Relaxed surfaces of GdAl23GeSi5O48 (P1)

Miller indices refer to the conventional cell with roughly a = 11.9 Å, b = 8.6 Å, c = 9.1 Å, alpha = 90.0°, beta = 125.3°, gamma = 90.0°. A slab's termination, or an adsorbate's site, needn't be the most stable one. Unless it was free, the lattice is the bulk crystal's, which may come from another functional.

A (001) slab (46 Al, 2 Gd, 2 Ge, 96 O and 10 Si atoms, net moment 14 μB), relaxed in r2SCAN with the first 78 atoms held:
156
Lattice="8.562 0 0 0.001 11.8628 0 0 0 31.3017" pbc="T T F"
O 0.012 3.876 12.244
O 2.875 3.861 12.245
O 5.696 3.866 12.243
O 7.111 9.746 12.168
O 1.474 9.751 12.164
O 4.276 9.782 12.208
Al 1.365 11.655 12.914
Al 7.194 11.655 12.895
Al 0.002 5.698 12.98
Al 5.709 5.749 12.994
Al 2.87 5.75 13.004
Al 4.311 11.627 12.998
O 1.463 1.635 13.326
O 7.116 1.633 13.326
O 4.284 1.623 13.38
O 2.863 7.582 13.388
O 5.707 7.584 13.389
Al 0.006 2.558 13.452
Al 5.709 2.607 13.532
Al 1.47 8.618 13.493
Al 7.099 8.62 13.492
Al 2.867 2.615 13.554
O 0.003 7.612 13.558
Al 4.284 8.577 13.555
O 2.838 11.21 14.036
O 0 11.25 14.025
O 1.435 5.331 14.094
O 4.291 5.349 14.11
O 7.138 5.324 14.088
O 5.747 11.201 14.057
O 0.011 3.391 15.012
O 2.868 3.517 15.07
O 5.702 3.485 15.06
O 1.502 9.324 15.114
O 7.073 9.32 15.119
O 4.284 9.431 15.101
Si 1.37 4.443 15.609
Si 4.325 4.539 15.635
Si 7.158 4.476 15.632
Si 2.871 10.492 15.643
Si 5.709 10.496 15.653
Al 0.01 10.643 15.662
O 0.003 5.435 16.132
Gd 8.526 7.614 16.132
O 2.855 5.64 16.191
O 5.748 5.576 16.201
O 4.286 11.545 16.158
O 1.545 11.569 16.212
O 7.041 11.569 16.221
O 1.464 3.706 17.15
O 7.123 3.685 17.151
O 4.283 3.777 17.182
O 2.886 9.746 17.235
O 5.69 9.762 17.236
O 0.02 9.681 17.258
Al 4.294 0.497 17.723
Al 1.448 0.556 17.738
Al 7.131 0.566 17.744
Ge 2.815 6.467 17.747
Al 5.819 6.429 17.755
O 1.493 7.559 17.809
O 7.082 7.582 17.788
O 0.014 1.511 17.916
O 2.891 1.496 17.904
O 5.686 1.508 17.914
O 4.309 7.401 17.903
Al 2.867 3.307 18.268
Al 5.713 3.344 18.285
Al 0.009 3.479 18.275
Al 4.294 9.322 18.322
Al 7.116 9.323 18.352
Al 1.468 9.358 18.367
O 2.863 5.236 19.031
O 5.711 5.215 19.049
O 0.014 5.14 19.071
O 1.432 11.202 19.091
O 4.289 11.18 19.087
O 7.155 11.203 19.089
O 1.593 4.634 7.521
O 7.065 4.634 7.565
O 4.324 4.651 7.658
Al 0.06 4.956 8.28
Si 2.895 4.903 8.39
Si 5.744 4.95 8.394
O 2.167 1.217 8.967
O 2.881 6.41 9.037
O 0.012 6.535 9.035
O 5.711 6.457 9.032
Gd 0.206 0.492 9.374
O 6.787 11.15 9.706
O 2.899 4.043 9.831
O 0.156 4.057 9.811
O 5.74 4.099 9.806
O 1.271 10.482 9.805
O 4.076 10.753 9.795
Ge 3.352 0.541 9.973
O 4.608 1.736 10.095
Al 1.39 7.204 10.078
Al 4.291 7.196 10.099
Al 7.147 7.166 10.143
Al 6.09 0.857 10.354
O 7.335 2.028 10.398
O 5.698 8.354 10.382
O 2.847 8.239 10.454
O 8.53 8.247 10.609
Al 7.228 3.793 10.878
Al 2.768 9.956 10.859
Al 5.627 10.091 10.853
Al 4.337 4.092 10.997
Al 1.462 4.229 11.008
Al 0.04 9.953 11.037
O 4.288 5.923 11.545
O 2.829 0.037 11.645
O 7.152 5.945 11.586
O 1.449 5.966 11.583
O 0.009 11.784 11.632
O 5.685 11.827 11.783
O 1.494 3.127 19.448
O 4.309 3.14 19.437
O 7.148 3.114 19.418
O 5.697 9.02 19.685
O 2.86 9.05 19.719
O 0.014 9.106 19.753
Al 7.151 4.948 20.186
Al 1.388 4.87 20.26
Al 4.389 4.856 20.427
Al 8.53 11.222 20.385
Al 2.829 11.257 20.396
Al 5.693 11.384 20.428
O 1.456 6.579 20.825
O 4.307 6.605 20.827
O 7.157 6.639 20.769
O 2.752 1.221 20.947
O 8.447 1.166 20.903
O 5.632 1.328 21.025
Al 1.267 2.293 20.98
Al 4.128 2.379 21.009
Al 0.019 7.74 21.022
Al 7.102 2.488 21.051
Al 2.869 7.734 21.087
Al 5.725 7.763 21.051
O 5.914 4.027 21.336
O 3.09 3.897 21.4
O 0.136 3.665 21.457
O 1.403 10.915 21.548
O 7.082 10.929 21.554
O 4.258 10.963 21.555
O 1.423 8.455 22.195
O 4.267 8.491 22.182
O 7.116 8.466 22.196
Si 1.404 9.933 22.847
Si 7.104 9.939 22.849
Si 4.259 9.961 22.847
O 2.83 10.181 23.633
O 5.681 10.182 23.643
O 8.537 10.172 23.628

A (001) slab (46 Al, 2 Gd, 2 Ge, 96 O and 10 Si atoms, net moment 14 μB), relaxed in r2SCAN with the first 55 atoms held:
156
Lattice="8.562 0 0 0.001 11.8628 0 0 0 29.2987" pbc="T T F"
O 0.012 3.876 12.333
O 2.875 3.861 12.334
O 5.696 3.866 12.331
O 7.111 9.746 12.256
O 1.474 9.751 12.253
O 4.276 9.782 12.297
Al 1.365 11.655 13.003
Al 7.194 11.655 12.984
Al 0.002 5.698 13.068
Al 5.709 5.749 13.083
Al 2.87 5.75 13.093
Al 4.311 11.627 13.086
O 1.463 1.635 13.414
O 7.116 1.633 13.414
O 4.284 1.623 13.469
Al 0.006 2.558 13.54
O 2.863 7.582 13.477
O 5.707 7.584 13.477
Al 2.867 2.615 13.642
Al 5.709 2.607 13.62
O 0.003 7.612 13.647
Al 1.47 8.618 13.582
Al 4.284 8.577 13.644
Al 7.099 8.62 13.581
O 2.838 11.21 14.125
O 5.747 11.201 14.145
O 0 11.25 14.113
O 1.435 5.331 14.183
O 4.291 5.349 14.198
O 7.138 5.324 14.177
O 0.011 3.391 15.101
O 5.702 3.485 15.148
O 2.868 3.517 15.159
O 1.502 9.324 15.202
O 7.073 9.32 15.207
O 4.284 9.431 15.189
Si 1.37 4.443 15.698
Si 4.325 4.539 15.723
Si 7.158 4.476 15.721
Si 2.871 10.492 15.731
Si 5.709 10.496 15.741
Al 0.01 10.643 15.751
O 0.003 5.435 16.221
Gd 8.526 7.614 16.221
O 4.286 11.545 16.246
O 2.855 5.64 16.28
O 5.748 5.576 16.29
O 1.545 11.569 16.3
O 7.041 11.569 16.31
O 1.464 3.706 17.239
O 7.123 3.685 17.24
O 4.283 3.777 17.27
O 0.02 9.681 17.347
O 2.886 9.746 17.323
O 5.69 9.762 17.325
O 1.542 4.688 7.627
O 7.064 4.66 7.644
O 2.87 10.577 7.614
O 5.671 10.581 7.617
O 4.303 4.77 7.676
O 8.557 10.844 7.666
Al 0.023 5.185 8.339
Si 2.886 5.054 8.446
Si 4.27 10.88 8.421
Si 1.471 10.951 8.403
Si 7.073 10.965 8.407
Si 5.716 5.048 8.453
O 1.691 0.654 8.814
O 6.834 0.651 8.811
O 2.872 6.568 9.041
O 5.738 6.567 9.041
O 4.261 0.546 9.051
Gd 8.515 2.096 9.102
O 0.015 6.716 9.098
O 4.278 10.045 9.802
O 1.434 10.137 9.785
O 7.134 10.142 9.786
O 0.024 4.216 9.862
O 2.893 4.221 9.853
O 5.686 4.224 9.86
Ge 2.877 1.189 10.27
Al 5.742 1.171 10.288
Al 4.294 7.137 10.275
Al 1.402 7.185 10.296
Al 7.177 7.19 10.295
O 4.294 2.188 10.743
O 1.53 2.26 10.661
O 7.061 2.274 10.669
O 2.862 8.11 10.773
O 5.715 8.126 10.769
O 0.009 8.179 10.897
Al 2.866 9.852 11.046
Al 4.289 4.015 11.086
Al 7.117 4.03 11.105
Al 1.467 4.053 11.104
Al 5.706 9.881 11.059
Al 0.005 9.976 11.071
O 2.865 11.78 11.555
O 5.695 11.774 11.6
O 1.429 5.889 11.665
O 4.289 5.878 11.658
O 7.152 5.887 11.663
O 0.011 11.723 11.685
Al 4.3 0.628 17.739
Al 1.483 0.469 17.861
Al 7.107 0.485 17.882
O 0.029 1.388 17.92
O 2.84 1.535 17.927
O 5.739 1.541 17.908
Ge 2.759 6.403 17.88
Al 5.839 6.405 17.853
O 1.459 7.53 17.92
O 7.1 7.568 17.874
O 4.287 7.286 17.976
Al 8.538 3.136 18.293
Al 4.287 9.099 18.336
Al 2.893 3.35 18.402
Al 5.743 3.406 18.482
Al 7.103 9.335 18.476
Al 1.484 9.371 18.493
O 2.644 5.199 19.12
O 5.939 5.236 19.12
O 1.541 11.164 19.177
O 7.077 11.15 19.193
O 4.308 11.774 19.448
O 4.292 2.991 19.604
O 7.204 2.965 19.613
O 2.949 9.092 19.618
O 5.617 9.1 19.594
O 1.427 3.101 19.708
O 0.029 9.009 19.726
O 8.551 5.626 20.337
Al 4.326 1.537 20.502
Al 2.865 11.066 20.543
Al 1.534 4.781 20.572
Al 5.758 11.055 20.561
Al 6.758 5.533 20.683
Al 0.079 7.457 20.698
Al 0.016 10.631 20.793
O 0.016 0.593 20.959
Al 7.371 1.962 21.097
O 2.797 1.02 21.193
O 5.846 1.021 21.203
Al 1.258 1.877 21.158
O 6.934 7.311 21.168
Al 5.733 8.651 21.325
Al 2.782 8.702 21.392
O 1.57 7.474 21.504
O 4.306 10.225 21.477
O 6.95 10.101 21.562
O 1.649 10.216 21.568
O 2.696 4.851 21.825
O 4.257 7.596 21.781
O 0.069 2.878 21.942
O 5.614 5.007 21.851
Al 4.107 5.792 21.853
